Relaxed structures: Fm-3m PtIn2(111) on Pm-3m ZrRu(111)

1 cell of PtIn2(111) on 1 of ZrRu(111), with [1-10] along [10-1]; the film is strained by +1.9% and +1.9% in the plane and −2.1% along its normal. The learned potential PET-MAD placed the film on the substrate, for up to three pairs of terminations. DFT then relaxed up to 6 Å on each side of the interface, with the rest of the substrate held and the rest of the film rigid, and the same atoms of each slab alone.

The interface (8 In, 4 Pt, 7 Ru and 7 Zr atoms), relaxed in r2SCAN+rVV10:
26
Lattice="4.602 0 0 -2.301 3.9854 0 0 0 40.32" pbc="T T F"
Zr 0.001 2.656 7.408
Ru 2.299 1.324 8.354
Zr 2.3 3.983 9.101
Ru -0.002 2.654 10.075
Zr 2.3 1.328 11.03
Ru 2.3 3.984 11.975
Zr 0 2.657 12.927
Ru 2.301 1.328 13.867
Zr 0 0.001 14.8
Ru -0.002 2.659 15.728
Zr 2.298 1.331 16.694
Ru 4.599 0.002 17.552
Zr -0.006 2.661 18.597
Ru 2.294 1.334 19.395
In 4.594 0.007 20.411
Pt -0.007 2.663 21.33
In 2.287 1.339 22.268
In 0.007 2.656 24.081
Pt 2.316 1.324 24.988
In -2.271 3.972 25.837
In 2.331 1.315 27.719
Pt -2.271 3.972 28.583
In 0.033 2.646 29.434
In -2.265 3.974 31.328
Pt 0.037 2.644 32.17
In 2.338 1.317 32.938

The strained slab of Fm-3m PtIn2(111) alone (8 In and 4 Pt atoms), relaxed in r2SCAN+rVV10:
12
Lattice="4.602 0 0 -2.301 3.9854 0 0 0 25.6" pbc="T T F"
In 0.006 0.002 6.654
Pt 0.025 2.648 7.42
In 2.331 1.317 8.231
In -0.028 2.681 10.147
Pt 2.277 1.35 10.98
In -0.008 0.013 11.853
In 2.293 1.341 13.735
Pt -0.008 0.013 14.599
In -0.005 2.672 15.45
In -0.001 0.014 17.344
Pt 0 2.67 18.187
In 2.301 1.343 18.954

The interface (8 In, 4 Pt, 7 Ru and 7 Zr atoms), relaxed in r2SCAN+rVV10:
26
Lattice="4.602 0 0 -2.301 3.9854 0 0 0 40.32" pbc="T T F"
Ru 2.299 1.32 7.107
Zr 2.302 3.979 7.671
Ru -0.001 2.655 8.693
Zr 2.302 1.326 9.569
Ru 2.3 3.983 10.506
Zr 0.001 2.657 11.439
Ru 2.301 1.328 12.401
Zr 0 0 13.34
Ru 0 2.657 14.264
Zr 2.301 1.329 15.206
Ru 0.001 0 16.131
Zr 0 2.658 17.127
Ru 2.3 1.33 17.939
Zr -0.001 0.001 19.002
In 2.288 1.337 20.715
Pt 4.599 0.003 21.679
In 0.012 2.652 22.451
In -0.001 0.003 24.44
Pt -0.005 2.662 25.22
In 2.31 1.326 26.097
In 0.009 2.654 27.98
Pt 2.31 1.326 28.844
In -2.289 3.985 29.695
In 2.317 1.327 31.588
Pt -2.284 3.983 32.431
In 0.017 2.656 33.199
